Relaxed crystal structures

Cu2GaBS4 (I-4), relaxed in r2SCANh:
{"group": "I-4", "cell": {"a": 5.149, "c": 9.813}, "sites": [["Cu", "2a", 0, 0, 0], ["Cu", "2c", 0, 0.5, 0.25], ["Ga", "2b", 0, 0, 0.5], ["B", "2d", 0, 0.5, 0.75], ["S", "8g", 0.2184, 0.2799, 0.8629]]}

Cu16ZnGa6TiB8S32 (P-4), relaxed in r2SCANh:
{"group": "P-4", "cell": {"a": 10.27, "c": 9.884}, "sites": [["Cu", "1a", 0, 0, 0], ["Cu", "1c", 0.5, 0.5, 0], ["Cu", "2g", 0, 0.5, 0.0036], ["Cu", "4h", 0.2451, 0.25, 0.4977], ["Cu", "4h", 0.0007, 0.2475, 0.2536], ["Cu", "4h", 0.4986, 0.2541, 0.2497], ["Ti", "1b", 0, 0, 0.5], ["Zn", "1d", 0.5, 0.5, 0.5], ["Ga", "2g", 0, 0.5, 0.5013], ["Ga", "4h", 0.2519, 0.2513, -0.0001], ["B", "4h", 0.0013, 0.255, 0.7553], ["B", "4h", 0.5036, 0.2492, 0.7482], ["S", "4h", 0.1094, 0.141, 0.8641], ["S", "4h", 0.6116, 0.1379, 0.8622], ["S", "4h", 0.1094, 0.6371, 0.8653], ["S", "4h", 0.6072, 0.6409, 0.8621], ["S", "4h", 0.3566, 0.389, 0.3625], ["S", "4h", 0.8597, 0.3897, 0.3644], ["S", "4h", 0.3608, 0.8888, 0.3603], ["S", "4h", 0.8571, 0.8936, 0.3602]]}

Cu16ZnGa6ZrB8S32 (P-4), relaxed in r2SCANh:
{"group": "P-4", "cell": {"a": 10.281, "c": 9.937}, "sites": [["Cu", "1a", 0, 0, 0], ["Cu", "1c", 0.5, 0.5, 0], ["Cu", "2g", 0, 0.5, 0.0074], ["Cu", "4h", 0.245, 0.2506, 0.4993], ["Cu", "4h", -0.0015, 0.2482, 0.2515], ["Cu", "4h", 0.4981, 0.2543, 0.2502], ["Zr", "1b", 0, 0, 0.5], ["Zn", "1d", 0.5, 0.5, 0.5], ["Ga", "2g", 0, 0.5, 0.5012], ["Ga", "4h", 0.2528, 0.2524, -0.0003], ["B", "4h", -0.0004, 0.2583, 0.7588], ["B", "4h", 0.5037, 0.2497, 0.7479], ["S", "4h", 0.1086, 0.143, 0.8654], ["S", "4h", 0.6114, 0.1391, 0.8619], ["S", "4h", 0.11, 0.6338, 0.8687], ["S", "4h", 0.6072, 0.6402, 0.8613], ["S", "4h", 0.3567, 0.3895, 0.3631], ["S", "4h", 0.8598, 0.3897, 0.364], ["S", "4h", 0.3612, 0.8897, 0.3594], ["S", "4h", 0.8511, 0.8878, 0.3519]]}

Cu16MgGa6ZrB8S32 (P-4), relaxed in r2SCANh:
{"group": "P-4", "cell": {"a": 10.289, "c": 9.973}, "sites": [["Cu", "1a", 0, 0, 0], ["Cu", "1c", 0.5, 0.5, 0], ["Cu", "2g", 0, 0.5, 0.0039], ["Cu", "4h", 0.2446, 0.2497, 0.4999], ["Cu", "4h", -0.0014, 0.248, 0.2514], ["Cu", "4h", 0.4992, 0.2549, 0.2495], ["Zr", "1b", 0, 0, 0.5], ["Mg", "1d", 0.5, 0.5, 0.5], ["Ga", "2g", 0, 0.5, 0.5012], ["Ga", "4h", 0.2523, 0.2518, -0.0004], ["B", "4h", -0.0005, 0.2581, 0.7586], ["B", "4h", 0.5051, 0.247, 0.7506], ["S", "4h", 0.1084, 0.1427, 0.8651], ["S", "4h", 0.6117, 0.1365, 0.8646], ["S", "4h", 0.1103, 0.6345, 0.868], ["S", "4h", 0.6065, 0.6416, 0.8622], ["S", "4h", 0.3523, 0.3867, 0.3585], ["S", "4h", 0.8603, 0.3901, 0.3633], ["S", "4h", 0.3612, 0.8896, 0.3593], ["S", "4h", 0.8515, 0.8881, 0.352]]}

Cu16BeGa6ZrB8S32 (P-4), relaxed in r2SCANh:
{"group": "P-4", "cell": {"a": 10.264, "c": 9.869}, "sites": [["Cu", "1a", 0, 0, 0], ["Cu", "1c", 0.5, 0.5, 0], ["Cu", "2g", 0, 0.5, 0.0121], ["Cu", "4h", 0.2488, 0.2536, 0.4981], ["Cu", "4h", -0.001, 0.248, 0.2515], ["Cu", "4h", 0.4956, 0.2553, 0.2543], ["Zr", "1b", 0, 0, 0.5], ["Be", "1d", 0.5, 0.5, 0.5], ["Ga", "2g", 0, 0.5, 0.5008], ["Ga", "4h", 0.2535, 0.2531, 0.0002], ["B", "4h", -0.0006, 0.259, 0.7586], ["B", "4h", 0.501, 0.2542, 0.7439], ["S", "4h", 0.1084, 0.1436, 0.8658], ["S", "4h", 0.6107, 0.1431, 0.8579], ["S", "4h", 0.1103, 0.6323, 0.8687], ["S", "4h", 0.6086, 0.638, 0.8602], ["S", "4h", 0.3655, 0.3984, 0.373], ["S", "4h", 0.8595, 0.3886, 0.3643], ["S", "4h", 0.3613, 0.8895, 0.3604], ["S", "4h", 0.8495, 0.8865, 0.3529]]}

Cu16ZnGa6SnB8S32 (P-4), relaxed in r2SCANh:
{"group": "P-4", "cell": {"a": 10.316, "c": 9.871}, "sites": [["Cu", "1a", 0, 0, 0], ["Cu", "1c", 0.5, 0.5, 0], ["Cu", "2g", 0, 0.5, 0.0008], ["Cu", "4h", 0.253, 0.2542, 0.5013], ["Cu", "4h", -0.0021, 0.2533, 0.2471], ["Cu", "4h", 0.4998, 0.2532, 0.2501], ["Sn", "1b", 0, 0, 0.5], ["Zn", "1d", 0.5, 0.5, 0.5], ["Ga", "2g", 0, 0.5, 0.5003], ["Ga", "4h", 0.2517, 0.251, -0.0005], ["B", "4h", 0.0011, 0.254, 0.7541], ["B", "4h", 0.5034, 0.2504, 0.7498], ["S", "4h", 0.109, 0.1407, 0.8635], ["S", "4h", 0.6094, 0.1393, 0.8653], ["S", "4h", 0.1095, 0.638, 0.8642], ["S", "4h", 0.6081, 0.6407, 0.8628], ["S", "4h", 0.3583, 0.3907, 0.3606], ["S", "4h", 0.8594, 0.3909, 0.3628], ["S", "4h", 0.3595, 0.8899, 0.3617], ["S", "4h", 0.8525, 0.8826, 0.3555]]}

Cu16Ga7SnB8PS31 (P1), relaxed in r2SCANh:
{"group": "P1", "cell": {"a": 10.328, "b": 10.318, "c": 9.872, "alpha": 89.98, "beta": 89.99, "gamma": 89.9}, "sites": [["Cu", "1a", 0, 0, 0], ["Cu", "1a", 0.5003, 0.5003, 0.0005], ["Cu", "1a", -0.0006, 0.5009, 0.0004], ["Cu", "1a", 0.501, -0.0006, 0.997], ["Cu", "1a", 0.2525, 0.2541, 0.502], ["Cu", "1a", 0.7485, 0.7469, 0.5032], ["Cu", "1a", 0.2537, 0.7461, 0.4983], ["Cu", "1a", 0.746, 0.2528, 0.498], ["Cu", "1a", 0.9996, 0.2532, 0.2463], ["Cu", "1a", 0.0018, 0.7469, 0.2469], ["Cu", "1a", 0.2524, 0.0025, 0.7536], ["Cu", "1a", 0.7472, 0.9984, 0.7531], ["Cu", "1a", 0.4988, 0.2538, 0.2531], ["Cu", "1a", 0.5002, 0.7464, 0.2508], ["Cu", "1a", 0.2527, 0.4999, 0.7489], ["Cu", "1a", 0.749, 0.5012, 0.7501], ["Sn", "1a", -0.0003, -0.0008, 0.4987], ["Ga", "1a", 0.4934, 0.494, 0.4936], ["Ga", "1a", 0.0024, 0.4996, 0.4996], ["Ga", "1a", 0.4997, 0.0016, 0.4992], ["Ga", "1a", 0.2512, 0.2511, 0.0007], ["Ga", "1a", 0.7487, 0.7491, -0.0004], ["Ga", "1a", 0.2522, 0.7485, 0.0004], ["Ga", "1a", 0.7499, 0.2522, 0.0015], ["B", "1a", 0.0004, 0.2543, 0.7546], ["B", "1a", 0.9998, 0.746, 0.754], ["B", "1a", 0.2539, 0.9987, 0.2452], ["B", "1a", 0.7459, 0.0004, 0.246], ["B", "1a", 0.5017, 0.251, 0.7502], ["B", "1a", 0.4995, 0.7501, 0.7496], ["B", "1a", 0.2517, 0.497, 0.2507], ["B", "1a", 0.7498, 0.5011, 0.2504], ["S", "1a", 0.1086, 0.141, 0.8641], ["S", "1a", 0.8914, 0.8591, 0.8637], ["S", "1a", 0.1407, 0.8907, 0.1361], ["S", "1a", 0.8592, 0.1084, 0.1368], ["S", "1a", 0.6101, 0.1411, 0.8647], ["S", "1a", 0.3911, 0.8598, 0.8633], ["S", "1a", 0.139, 0.3917, 0.1337], ["S", "1a", 0.8596, 0.6094, 0.1359], ["S", "1a", 0.1104, 0.638, 0.864], ["S", "1a", 0.8899, 0.3622, 0.8643], ["S", "1a", 0.6375, 0.8899, 0.1357], ["S", "1a", 0.3622, 0.1075, 0.1337], ["S", "1a", 0.6091, 0.6404, 0.8627], ["S", "1a", 0.3915, 0.3601, 0.8631], ["S", "1a", 0.6411, 0.3916, 0.1372], ["S", "1a", 0.3597, 0.609, 0.1369], ["P", "1a", 0.3575, 0.3827, 0.3607], ["S", "1a", 0.6422, 0.6093, 0.3642], ["S", "1a", 0.3933, 0.6408, 0.6379], ["S", "1a", 0.6099, 0.361, 0.639], ["S", "1a", 0.8602, 0.3904, 0.3629], ["S", "1a", 0.1397, 0.6105, 0.3618], ["S", "1a", 0.391, 0.1401, 0.6391], ["S", "1a", 0.6099, 0.8603, 0.637], ["S", "1a", 0.3597, 0.8901, 0.3623], ["S", "1a", 0.6406, 0.11, 0.3608], ["S", "1a", 0.8915, 0.6402, 0.638], ["S", "1a", 0.1095, 0.358, 0.6389], ["S", "1a", 0.852, 0.8812, 0.3547], ["S", "1a", 0.1474, 0.1167, 0.3558], ["S", "1a", 0.8826, 0.147, 0.6444], ["S", "1a", 0.1178, 0.8527, 0.6448]]}

TlCu16Ga7B8S32 (P-4), relaxed in r2SCANh:
{"group": "P-4", "cell": {"a": 10.331, "c": 9.868}, "sites": [["Cu", "1a", 0, 0, 0], ["Cu", "1c", 0.5, 0.5, 0], ["Cu", "2g", 0, 0.5, 0.0057], ["Cu", "4h", 0.2523, 0.2516, 0.5018], ["Cu", "4h", -0.0028, 0.2518, 0.2442], ["Cu", "4h", 0.5002, 0.2497, 0.2508], ["Tl", "1b", 0, 0, 0.5], ["Ga", "1d", 0.5, 0.5, 0.5], ["Ga", "2g", 0, 0.5, 0.4995], ["Ga", "4h", 0.2512, 0.2511, -0.0006], ["B", "4h", -0.0031, 0.2546, 0.7546], ["B", "4h", 0.4996, 0.2512, 0.7498], ["S", "4h", 0.1076, 0.1427, 0.8645], ["S", "4h", 0.6081, 0.1425, 0.8632], ["S", "4h", 0.11, 0.6351, 0.8676], ["S", "4h", 0.6095, 0.6387, 0.8619], ["S", "4h", 0.3601, 0.391, 0.363], ["S", "4h", 0.8593, 0.3899, 0.3618], ["S", "4h", 0.3591, 0.8916, 0.3627], ["S", "4h", 0.8492, 0.879, 0.3493]]}

Cu16ZnGa6ZrB8S32 (I-4), relaxed in r2SCANh:
{"group": "I-4", "cell": {"a": 10.283, "c": 19.869}, "sites": [["Zr", "2a", 0, 0, 0], ["Zn", "2b", 0, 0, 0.5], ["Cu", "4e", 0, 0, 0.2511], ["Cu", "2c", 0, 0.5, 0.25], ["Cu", "2d", 0, 0.5, 0.75], ["Cu", "8g", 0.2453, 0.2512, 0.9997], ["Cu", "8g", 0.9984, 0.2488, 0.8757], ["Cu", "8g", 0.4983, 0.2548, 0.8752], ["Ga", "4f", 0, 0.5, 0.0008], ["Ga", "8g", 0.2529, 0.2499, 0.2498], ["B", "8g", 0.9995, 0.2574, 0.1292], ["B", "8g", 0.5037, 0.2489, 0.1242], ["S", "8g", 0.1082, 0.1418, 0.1826], ["S", "8g", 0.6102, 0.1369, 0.1816], ["S", "8g", 0.1113, 0.636, 0.1837], ["S", "8g", 0.6075, 0.6416, 0.1807], ["S", "8g", 0.3562, 0.3898, 0.9313], ["S", "8g", 0.8598, 0.3898, 0.9322], ["S", "8g", 0.361, 0.8898, 0.9296], ["S", "8g", 0.8515, 0.8873, 0.9262]]}

Cu16CdGa6ZrB8S32 (I-4), relaxed in r2SCANh:
{"group": "I-4", "cell": {"a": 10.301, "c": 19.98}, "sites": [["Zr", "2a", 0, 0, 0], ["Cd", "2b", 0, 0, 0.5], ["Cu", "4e", 0, 0, 0.2512], ["Cu", "2c", 0, 0.5, 0.25], ["Cu", "2d", 0, 0.5, 0.75], ["Cu", "8g", 0.2408, 0.2473, 0.0001], ["Cu", "8g", 0.9972, 0.2485, 0.876], ["Cu", "8g", 0.4998, 0.2532, 0.8733], ["Ga", "4f", 0, 0.5, 0.0012], ["Ga", "8g", 0.2543, 0.2504, 0.2497], ["B", "8g", 1.0003, 0.257, 0.1298], ["B", "8g", 0.5067, 0.2454, 0.1255], ["S", "8g", 0.1092, 0.1418, 0.1831], ["S", "8g", 0.6114, 0.1335, 0.1826], ["S", "8g", 0.1099, 0.6373, 0.1846], ["S", "8g", 0.6055, 0.6428, 0.1806], ["S", "8g", 0.3484, 0.3807, 0.9272], ["S", "8g", 0.8598, 0.391, 0.9323], ["S", "8g", 0.361, 0.8897, 0.929], ["S", "8g", 0.853, 0.8894, 0.9253]]}

Cu16ZnGa6ZrB8S32 (C2), relaxed in r2SCANh:
{"group": "I2", "cell": {"a": 10.284, "b": 19.859, "c": 10.29, "beta": 89.99}, "sites": [["Zr", "2a", 0, -0.0004, 0], ["Ga", "2a", 0, 0.5002, 0], ["Zn", "2b", 0.5, 0.0005, 0], ["Ga", "2b", 0.5, 0.4994, 0], ["Cu", "2a", 0, 0.2508, 0], ["Cu", "2a", 0, 0.7492, 0], ["Cu", "2b", 0.5, 0.2497, 0], ["Cu", "2b", 0.5, 0.7502, 0], ["Cu", "4c", 0.2502, 1.0008, 0.2434], ["Cu", "4c", 0.7529, -0.001, 0.2498], ["Cu", "4c", 0.2504, 0.8756, 0.9979], ["Cu", "4c", 0.0013, 0.1243, 0.2488], ["Cu", "4c", 0.253, 0.8755, 0.499], ["Cu", "4c", 0.4995, 0.1249, 0.2506], ["Ga", "4c", 0.2481, 0.2498, 0.2519], ["Ga", "4c", 0.7487, 0.7502, 0.2509], ["B", "4c", 0.2569, 0.1286, 1.0025], ["B", "4c", 0.0014, 0.8708, 0.2572], ["B", "4c", 0.2492, 0.1248, 0.5008], ["B", "4c", 0.5034, 0.8757, 0.249], ["S", "4c", 0.1398, 0.1829, 0.1084], ["S", "4c", 0.8927, 0.8173, 0.1423], ["S", "4c", 0.1387, 0.1813, 0.61], ["S", "4c", 0.3914, 0.819, 0.1394], ["S", "4c", 0.6367, 0.1832, 0.1106], ["S", "4c", 0.888, 0.8163, 0.6356], ["S", "4c", 0.6412, 0.1812, 0.608], ["S", "4c", 0.3911, 0.8186, 0.6391], ["S", "4c", 0.3904, 0.9323, 0.3578], ["S", "4c", 0.6416, 0.0685, 0.3892], ["S", "4c", 0.3893, 0.931, 0.8584], ["S", "4c", 0.1405, 0.068, 0.3902], ["S", "4c", 0.891, 0.9299, 0.3608], ["S", "4c", 0.6407, 0.071, 0.8907], ["S", "4c", 0.8859, 0.9259, 0.8515], ["S", "4c", 0.1483, 0.0734, 0.8867]]}

Cu16ZnGa6ZrB8S32 (P1), relaxed in r2SCANh:
{"group": "P1", "cell": {"a": 10.273, "b": 12.326, "c": 10.284, "alpha": 65.32, "beta": 89.97, "gamma": 65.35}, "sites": [["Zr", "1a", -0.0003, -0.0011, 0.0001], ["Zn", "1a", 0.3737, 0.2457, 0.1213], ["Ga", "1a", 0.4987, -0.0037, 0.5048], ["Ga", "1a", 0.0006, -0.0017, 0.501], ["Ga", "1a", 0.9931, 0.5037, -0.0022], ["Ga", "1a", 0.5029, 0.4998, 0.498], ["Ga", "1a", 0.9984, 0.5009, 0.5014], ["Ga", "1a", 0.501, 0.5045, 0.9997], ["Cu", "1a", 0.5032, -0.0017, -0.0006], ["Cu", "1a", 0.7489, 0.5014, 0.7493], ["Cu", "1a", 0.251, 0.4996, 0.2512], ["Cu", "1a", 0.2493, 0.5, 0.7493], ["Cu", "1a", 0.75, 0.5006, 0.2504], ["Cu", "1a", 0.2496, 0.0008, 0.2421], ["Cu", "1a", 0.7476, 0.003, 0.7591], ["Cu", "1a", 0.7543, 0.9947, 0.2495], ["Cu", "1a", 0.2505, 0.9969, 0.7542], ["Cu", "1a", 0.3767, 0.7538, 0.1211], ["Cu", "1a", 0.8701, 0.7537, 0.1264], ["Cu", "1a", 0.8775, 0.2484, 0.1251], ["Cu", "1a", 0.8743, 0.2483, 0.6265], ["Cu", "1a", 0.3763, 0.7515, 0.6238], ["Cu", "1a", 0.8709, 0.7517, 0.6246], ["Cu", "1a", 0.3777, 0.2486, 0.6282], ["B", "1a", 0.1273, 0.2579, 0.8745], ["B", "1a", 0.6172, 0.2538, 0.8672], ["B", "1a", 0.1307, 0.7416, 0.3861], ["B", "1a", 0.1269, 0.7425, 0.8718], ["B", "1a", 0.1252, 0.2474, 0.3784], ["B", "1a", 0.6252, 0.2516, 0.3741], ["B", "1a", 0.6298, 0.7521, 0.3723], ["B", "1a", 0.6173, 0.7533, 0.8755], ["S", "1a", 0.956, 0.366, 0.926], ["S", "1a", 0.6779, 0.3657, 0.7085], ["S", "1a", 0.0749, 0.6347, 0.3249], ["S", "1a", 0.289, 0.6357, 0.0408], ["S", "1a", 0.9584, 0.3623, 0.4286], ["S", "1a", 0.6802, 0.3627, 0.2088], ["S", "1a", 0.5727, 0.638, 0.3207], ["S", "1a", 0.7884, 0.6387, 0.0419], ["S", "1a", 0.4546, 0.3698, 0.9246], ["S", "1a", 0.1799, 0.3663, 0.7068], ["S", "1a", 0.0714, 0.6334, 0.8184], ["S", "1a", 0.296, 0.6326, 0.548], ["S", "1a", 0.4595, 0.3624, 0.427], ["S", "1a", 0.1753, 0.3649, 0.2099], ["S", "1a", 0.5723, 0.6374, 0.8196], ["S", "1a", 0.7907, 0.6366, 0.5435], ["S", "1a", 0.4577, 0.864, 0.426], ["S", "1a", 0.678, 0.8646, 0.7106], ["S", "1a", 0.5745, 0.1339, 0.3232], ["S", "1a", 0.2902, 0.1372, 0.5436], ["S", "1a", 0.4599, 0.8633, 0.9281], ["S", "1a", 0.6763, 0.8629, 0.2093], ["S", "1a", 0.0732, 0.1355, 0.3226], ["S", "1a", 0.7903, 0.1358, 0.5413], ["S", "1a", 0.9611, 0.8599, 0.4306], ["S", "1a", 0.1786, 0.8607, 0.7097], ["S", "1a", 0.5687, 0.1408, 0.8236], ["S", "1a", 0.2906, 0.1367, 0.0357], ["S", "1a", 0.9595, 0.8511, 0.9261], ["S", "1a", 0.1881, 0.8513, 0.2221], ["S", "1a", 0.0746, 0.147, 0.8139], ["S", "1a", 0.7786, 0.1468, 0.0407]]}
